Relaxed structures from a DFT study of interstitial O in a stack of amorphous SiO2 between Pt(111) electrodes

They can include metastable forms and reference structures, such as a clean host or a free molecule. Learned potentials proposed many of the starting structures, and made any amorphous part.

A periodic cell (O77Pt75Si38), relaxed in r2SCAN:
190
Lattice="10.0476 0 0 0.3865 10.0402 0 0.9044 -0.2155 30.2441" pbc="T T T"
Pt 1.645 0.784 0.13
Pt 4.27 1.443 0.107
Pt 6.854 2.175 0.111
Pt 9.541 2.812 0.133
Pt 0.361 5.462 0.07
Pt 3.889 8.766 0.127
Pt 6.594 9.525 0.11
Pt 8.963 0.12 0.169
Pt 7.631 4.806 0.198
Pt 5.759 6.776 0.161
Pt 8.471 7.44 0.196
Pt 2.393 3.398 0.25
Pt 8.532 1.709 2.317
Pt 10.101 6.968 2.305
Pt 2.745 7.634 2.312
Pt 3.118 0.321 2.423
Pt 5.819 0.976 2.364
Pt 3.915 3.015 2.431
Pt 6.541 3.701 2.413
Pt 1.965 4.991 2.404
Pt 4.64 5.676 2.399
Pt 5.446 8.355 2.416
Pt 8.17 9.047 2.42
Pt 1.183 2.321 2.459
Pt 9.283 4.354 2.47
Pt 7.344 6.355 2.498
Pt 0.836 9.656 2.469
Pt 7.407 0.57 4.604
Pt 5.438 2.572 4.624
Pt 1.581 6.593 4.577
Pt 9.692 8.536 4.649
Pt 5.073 9.947 4.632
Pt 10.087 1.202 4.703
Pt 2.711 1.87 4.712
Pt 8.142 3.221 4.68
Pt 0.806 3.893 4.688
Pt 3.521 4.582 4.666
Pt 8.916 5.894 4.711
Pt 4.276 7.263 4.675
Pt 6.988 7.928 4.683
Pt 2.346 9.27 4.692
Pt 6.224 5.252 4.754
Pt 8.906 0.095 6.886
Pt 4.277 1.467 6.897
Pt 6.972 2.142 6.869
Pt 9.683 2.799 6.917
Pt 2.338 3.458 6.92
Pt 5.039 4.155 6.948
Pt 0.431 5.466 6.901
Pt 3.152 6.139 6.915
Pt 8.497 7.449 6.942
Pt 1.181 8.128 6.881
Pt 3.897 8.835 6.884
Pt 6.591 9.487 6.879
Pt 5.818 6.812 7.016
Pt 1.584 0.79 7.108
Pt 7.757 4.829 7.054
Pt 5.876 1.062 9.119
Pt 2.002 5.089 9.14
Pt 5.422 8.296 9.142
Pt 8.496 1.631 9.157
Pt 3.864 3.008 9.184
Pt 9.147 4.365 9.214
Pt 10.02 7.004 9.196
Pt 2.669 7.683 9.173
Pt 8.128 9.025 9.186
Pt 3.035 0.286 9.269
Pt 1.132 2.248 9.259
Pt 6.518 3.664 9.25
Pt 0.699 9.607 9.253
Pt 4.607 5.637 9.491
Pt 7.323 6.384 9.499
O 10.447 3.628 10.724
O 4.933 9.656 10.755
Si 5.881 6.185 11.318
O 5.281 7.411 12.207
Si 10.092 3.385 12.283
Si 5.093 9.031 12.253
O 6.447 5.107 12.389
O 9.544 1.898 12.603
O 8.99 4.467 12.767
O 6.47 9.582 12.919
O 1.483 3.463 13.047
O 3.745 9.453 13.042
Si 7.562 4.715 13.493
O 1.052 0.39 14.095
Si 9.693 1.185 14.053
O 3.64 4.807 14.126
O 8.415 0.204 14.187
O 7.097 3.348 14.223
Si 2.656 9.376 14.228
Si 2.06 4.316 14.262
O 2.015 7.897 14.259
Si 7.239 9.82 14.325
O 1.01 5.518 14.457
O 7.674 5.912 14.572
O 6.05 1.004 15.009
O 9.715 2.361 15.203
Si 1.064 6.962 15.159
O 9.633 7.573 15.214
O 7.188 8.453 15.205
Si 6.454 2.498 15.45
Si 8.103 7.154 15.519
O 3.476 9.625 15.588
O 2.406 3.571 15.708
Si 3.912 4.275 15.678
O 5.12 3.27 15.916
O 7.559 2.326 16.625
Si 9.124 2.757 16.68
O 4.019 5.524 16.689
O 1.649 6.798 16.657
O 9.096 4.327 17.142
O 7.988 6.709 17.071
Si 3.568 9.492 17.181
Si 3.019 6.534 17.473
O 4.498 0.248 17.645
O 3.75 7.96 17.661
O 1.831 0.084 17.801
O 10.012 1.96 17.756
Si 8.09 5.357 17.948
O 6.59 4.734 18.061
Si 10.61 0.694 18.545
O 5.565 2.401 18.648
O 2.664 5.865 18.887
O 9.778 9.664 18.882
Si 4.996 0.945 18.993
Si 5.984 3.821 19.258
O 8.542 5.651 19.498
O 6.143 0.066 19.764
O 4.694 4.503 19.943
O 3.718 1.117 19.997
O 0.766 0.995 20.169
O 7.206 3.608 20.316
Si 3.366 5.368 20.254
Si 9.449 0.115 20.464
Si 8.235 4.753 20.849
O 8.239 1.127 20.878
O 2.282 4.479 21.063
O 3.795 6.679 21.078
Si 6.756 0.556 21.208
O 9.674 4.266 21.403
Si 4.04 0.749 21.538
O 9.842 8.928 21.521
O 4.465 9.181 21.62
O 5.527 1.418 21.83
Si 1.037 4.635 22.095
O 7.404 5.393 22.085
Si 4.265 7.71 22.218
O 7.442 9.499 22.356
O 3.032 1.323 22.631
O 1.058 6.171 22.655
O 5.687 7.229 22.785
Si 8.841 8.827 22.817
Si 7.021 6.457 23.238
O 8.365 7.37 23.311
O 3.08 7.792 23.33
O 1.271 3.682 23.393
Si 1.957 6.766 23.881
O 9.653 9.518 24.038
Si 3.27 1.353 24.224
O 3.493 2.915 24.643
O 2.747 5.505 24.552
O 4.438 0.3 24.677
Si 2.242 3.966 24.669
O 6.68 5.884 24.732
O 1.92 0.881 24.965
O 11.036 7.477 24.953
Si 10.079 8.715 25.395
O 4.926 7.687 25.569
Si 4.917 9.282 25.932
Si 5.878 6.44 26.044
O 1.42 3.812 26.055
O 8.687 8.304 26.066
Si 1.82 0.357 26.502
O 10.889 9.556 26.507
O 6.333 9.541 26.678
O 5.073 5.251 26.799
O 3.577 9.569 26.821
O 6.847 7.023 27.208
Si 7.519 8.509 27.16
O 1.716 1.623 27.49
Si 1.852 3.23 27.502
O 3.42 3.602 27.743
Si 4.567 4.657 28.227
O 8.193 9.003 28.507
O 10.953 3.822 28.678
O 1.751 9.474 29.156
Pt 5.909 3.909 29.983
Pt 3.997 5.891 30.092
Pt 2.081 7.817 30.207

A periodic cell (O77Pt75Si38), relaxed in r2SCAN:
190
Lattice="10.0476 0 0 0.3865 10.0402 0 0.9044 -0.2155 30.2441" pbc="T T T"
Pt 0.36 5.463 0.019
Pt 4.233 1.491 0.126
Pt 6.853 2.192 0.118
Pt 9.54 2.801 0.126
Pt 3.854 8.859 0.092
Pt 6.547 9.571 0.1
Pt 8.937 0.113 0.183
Pt 1.572 0.812 0.175
Pt 2.339 3.429 0.248
Pt 7.579 4.802 0.209
Pt 5.723 6.814 0.16
Pt 8.379 7.48 0.153
Pt 8.526 1.743 2.332
Pt 10.064 7.021 2.284
Pt 2.694 7.691 2.279
Pt 3.096 0.355 2.447
Pt 5.808 1.015 2.376
Pt 3.87 3.044 2.432
Pt 6.508 3.728 2.433
Pt 9.256 4.403 2.439
Pt 1.916 5.046 2.376
Pt 4.586 5.707 2.39
Pt 5.39 8.396 2.388
Pt 8.11 9.052 2.416
Pt 0.788 9.676 2.407
Pt 1.152 2.355 2.476
Pt 7.294 6.391 2.464
Pt 7.377 0.596 4.61
Pt 5.402 2.597 4.632
Pt 1.544 6.622 4.56
Pt 4.235 7.29 4.649
Pt 9.659 8.566 4.617
Pt 5.041 9.972 4.631
Pt 10.056 1.227 4.692
Pt 2.677 1.902 4.723
Pt 8.113 3.249 4.672
Pt 0.767 3.935 4.674
Pt 3.479 4.612 4.652
Pt 6.182 5.274 4.748
Pt 8.867 5.923 4.7
Pt 6.949 7.95 4.665
Pt 2.298 9.295 4.662
Pt 8.876 0.115 6.868
Pt 4.242 1.488 6.901
Pt 6.937 2.168 6.874
Pt 9.653 2.823 6.91
Pt 2.303 3.486 6.911
Pt 10.445 5.492 6.887
Pt 3.117 6.163 6.899
Pt 8.465 7.469 6.932
Pt 1.147 8.151 6.859
Pt 3.857 8.854 6.866
Pt 6.557 9.512 6.868
Pt 5.001 4.179 6.951
Pt 7.722 4.846 7.043
Pt 5.782 6.838 6.99
Pt 1.551 0.81 7.096
Pt 5.842 1.078 9.125
Pt 8.465 1.648 9.149
Pt 1.975 5.11 9.131
Pt 5.391 8.311 9.125
Pt 1.106 2.265 9.249
Pt 3.833 3.029 9.181
Pt 6.491 3.683 9.249
Pt 9.118 4.381 9.204
Pt 9.997 7.021 9.185
Pt 2.641 7.701 9.161
Pt 8.097 9.045 9.169
Pt 0.668 9.626 9.234
Pt 3.007 0.3 9.258
Pt 4.582 5.654 9.483
Pt 7.299 6.405 9.485
O 10.428 3.644 10.713
O 4.922 9.665 10.758
Si 5.872 6.185 11.307
O 5.273 7.41 12.198
Si 5.094 9.031 12.249
Si 10.089 3.388 12.274
O 6.445 5.107 12.375
O 9.549 1.898 12.59
O 8.985 4.463 12.769
O 6.477 9.568 12.913
O 1.485 3.47 13.031
O 3.754 9.446 13.057
Si 7.554 4.715 13.486
Si 9.698 1.18 14.038
O 1.052 0.381 14.078
O 3.649 4.79 14.134
O 8.42 0.199 14.174
O 7.079 3.352 14.22
Si 2.666 9.383 14.244
Si 2.065 4.31 14.255
O 2.041 7.898 14.311
Si 7.245 9.812 14.319
O 1.025 5.519 14.452
O 7.67 5.913 14.563
O 6.053 0.997 14.999
O 9.721 2.356 15.188
Si 1.072 6.952 15.179
O 9.639 7.563 15.22
O 7.198 8.451 15.208
Si 6.453 2.49 15.446
Si 8.108 7.146 15.518
O 3.475 9.677 15.602
O 2.398 3.551 15.698
Si 3.906 4.25 15.685
O 5.115 3.245 15.931
O 7.569 2.316 16.61
Si 9.135 2.739 16.669
O 4.005 5.49 16.708
O 1.634 6.761 16.683
O 9.116 4.306 17.143
O 7.99 6.686 17.067
Si 3.59 9.491 17.188
Si 3.017 6.518 17.483
O 3.755 7.945 17.624
O 4.549 0.201 17.655
O 10.017 1.922 17.735
O 1.872 0.084 17.849
Si 8.105 5.336 17.945
O 6.613 4.696 18.061
Si 0.587 0.692 18.566
O 5.642 2.338 18.669
O 2.684 5.889 18.92
O 9.821 9.647 18.932
Si 5.046 0.891 19.008
Si 6.011 3.781 19.258
O 8.556 5.64 19.494
O 6.172 0.007 19.807
O 4.687 4.434 19.899
O 3.751 1.074 19.989
O 0.776 1.043 20.182
O 7.213 3.613 20.345
Si 3.396 5.332 20.258
Si 9.481 0.14 20.502
O 8.246 1.13 20.892
Si 8.257 4.753 20.855
O 2.304 4.449 21.059
O 3.886 6.598 21.117
Si 6.778 0.533 21.246
O 9.698 4.251 21.391
Si 4.049 0.698 21.531
O 9.902 8.98 21.59
O 4.473 9.129 21.612
O 5.526 1.377 21.849
Si 1.061 4.603 22.09
O 7.459 5.407 22.105
Si 4.319 7.663 22.239
O 7.498 9.521 22.427
O 3.014 1.263 22.607
O 1.094 6.133 22.669
O 5.753 7.241 22.822
Si 8.899 8.848 22.883
Si 7.087 6.461 23.27
O 8.427 7.378 23.344
O 3.132 7.725 23.349
O 1.286 3.633 23.377
Si 1.998 6.712 23.898
O 9.704 9.508 24.126
Si 3.277 1.298 24.196
O 4.448 0.239 24.618
O 3.511 2.856 24.616
O 2.757 5.438 24.579
Si 2.252 3.898 24.66
O 6.756 5.878 24.765
O 1.942 0.827 24.971
O 1.048 7.443 24.972
Si 10.152 8.671 25.457
O 4.964 7.642 25.561
Si 4.972 9.241 25.882
O 1.418 3.686 26.03
Si 5.933 6.424 26.072
O 8.778 8.236 26.143
Si 1.901 0.306 26.508
O 6.41 9.533 26.56
O 10.984 9.484 26.584
O 5.127 5.235 26.823
O 3.661 9.527 26.811
O 6.867 7.049 27.247
Si 7.56 8.527 27.159
O 1.836 1.545 27.532
Si 1.855 3.166 27.5
O 3.389 3.655 27.749
Si 4.546 4.693 28.246
O 8.158 9.155 28.487
O 10.88 3.71 28.623
O 10.868 6.94 29.19
Pt 5.863 3.935 30.017
Pt 2.211 8.098 30.017
Pt 3.981 5.984 30.078
